Relaxed point defects in SrY3Si4 (Cmcm)

Each is one defect in a periodic cell, named by the atoms that it adds and removes. Nearby atoms may have rearranged, and its site needn't be the most stable one. Unless it was free, the lattice is the bulk crystal's, which may come from another functional.

One Sr vacancy (Si24Sr5Y18), relaxed in r2SCAN+rVV10:
47
Lattice="-8.8467 0 3.8583 -8.8467 0 15.4332 -13.27 10.6921 0" pbc="T T T"
Sr -13.264 9.278 2.823
Si -6.507 0.76 2.935
Y -11.063 3.845 2.911
Y -6.646 3.836 2.915
Si -13.268 6.089 2.898
Y -17.693 9.169 2.894
Si -13.27 4.491 4.825
Si -8.847 4.603 4.823
Y -15.491 6.825 4.831
Si -19.721 9.921 4.827
Si -15.598 9.92 4.809
Si -11.186 0.76 6.711
Si -6.484 0.769 6.717
Y -11.048 3.836 6.731
Si -13.27 6.049 6.752
Si -17.693 6.179 6.765
Y -17.673 9.17 6.752
Sr -8.842 1.516 8.607
Y -13.223 1.513 8.668
Si -13.27 4.491 8.679
Y -19.892 6.82 8.684
Y -15.495 6.82 8.678
Si -19.772 9.922 8.662
Si -11.167 0.793 10.614
Y -15.477 3.845 10.593
Y -11.07 3.876 10.611
Si -17.693 6.179 10.598
Sr -22.117 9.179 10.61
Y -17.714 9.17 10.611
Y -13.27 1.522 12.54
Si -13.27 4.512 12.54
Si -17.69 4.633 12.534
Y -19.896 6.825 12.532
Si -24.462 9.922 12.558
Si -19.789 9.92 12.554
Si -15.373 0.793 14.465
Si -11.209 0.769 14.504
Y -15.47 3.876 14.468
Si -22.119 6.089 14.464
Si -17.693 6.207 14.469
Sr -22.123 9.278 14.539
Y -13.317 1.513 16.411
Si -17.696 4.633 16.403
Y -24.342 6.837 16.393
Y -19.891 6.837 16.403
Si -24.513 9.921 16.394
Sr -17.698 1.516 16.472

One Y vacancy (Si24Sr6Y17), relaxed in r2SCAN+rVV10:
47
Lattice="-8.8467 0 3.8583 -8.8467 0 15.4332 -13.27 10.6921 0" pbc="T T T"
Si -6.521 0.758 2.889
Y -11.065 3.865 2.918
Y -6.615 3.967 2.932
Si -13.259 6.055 2.895
Y -17.686 9.176 2.892
Sr -13.284 9.178 2.892
Sr -8.828 1.536 4.823
Si -13.255 4.473 4.823
Si -8.859 4.666 4.821
Y -15.486 6.818 4.791
Si -19.782 9.904 4.82
Si -15.622 9.929 4.834
Si -11.188 0.8 6.75
Y -11.06 3.854 6.745
Si -13.251 6.011 6.724
Si -6.509 0.759 6.753
Si -17.672 6.181 6.756
Y -17.68 9.167 6.771
Y -13.295 1.538 8.67
Sr -8.834 1.505 8.681
Si -13.216 4.519 8.679
Y -19.934 6.826 8.695
Si -19.783 9.884 8.694
Si -11.209 0.822 10.598
Y -11.052 3.863 10.591
Y -15.45 3.967 10.57
Si -17.658 6.167 10.606
Y -17.663 9.163 10.59
Sr -22.197 9.119 10.667
Y -13.301 1.541 12.544
Si -13.234 4.484 12.539
Si -17.681 4.617 12.534
Y -19.824 6.816 12.528
Si -19.787 9.883 12.529
Si -24.489 10.071 12.538
Sr -22.18 9.125 14.414
Si -15.361 0.755 14.47
Si -11.203 0.825 14.481
Y -15.463 3.852 14.469
Si -22.088 6.017 14.497
Si -17.687 6.193 14.471
Sr -17.686 1.529 16.396
Y -13.293 1.513 16.406
Si -17.702 4.633 16.406
Y -24.335 6.816 16.43
Y -19.885 6.829 16.39
Si -24.459 9.931 16.387

One Si vacancy (Si23Sr6Y18), relaxed in r2SCAN+rVV10:
47
Lattice="-8.8467 0 3.8583 -8.8467 0 15.4332 -13.27 10.6921 0" pbc="T T T"
Si -6.467 0.855 2.788
Y -11.067 3.851 2.904
Y -6.613 3.87 2.886
Si -13.272 6.074 2.898
Y -17.771 9.186 2.889
Sr -13.189 9.199 2.863
Sr -8.777 1.502 4.828
Si -13.265 4.503 4.818
Si -8.842 4.616 4.827
Y -15.511 6.834 4.819
Si -15.674 9.891 4.807
Y -11.079 3.866 6.75
Si -11.183 0.776 6.75
Si -13.268 6.06 6.754
Si -17.695 6.191 6.754
Y -17.772 9.186 6.751
Si -6.471 0.85 6.856
Y -13.334 1.486 8.678
Sr -8.858 1.513 8.689
Si -13.274 4.482 8.679
Y -19.886 6.815 8.67
Y -15.503 6.831 8.678
Si -19.766 9.951 8.709
Si -11.203 0.757 10.606
Y -11.086 3.847 10.603
Y -15.461 3.873 10.62
Si -17.698 6.189 10.613
Sr -22.131 9.164 10.6
Y -17.683 9.16 10.616
Si -13.267 4.491 12.545
Si -17.696 4.622 12.542
Si -24.454 9.881 12.542
Si -19.764 9.951 12.511
Y -13.25 1.518 12.565
Y -19.89 6.815 12.551
Si -15.354 0.728 14.469
Si -11.164 0.745 14.477
Y -15.463 3.879 14.467
Si -22.121 6.064 14.462
Si -17.697 6.19 14.466
Sr -22.023 9.19 14.51
Sr -17.698 1.503 16.386
Y -13.243 1.526 16.375
Si -17.682 4.606 16.392
Y -19.891 6.673 16.398
Y -24.346 6.827 16.406
Si -24.432 9.892 16.414
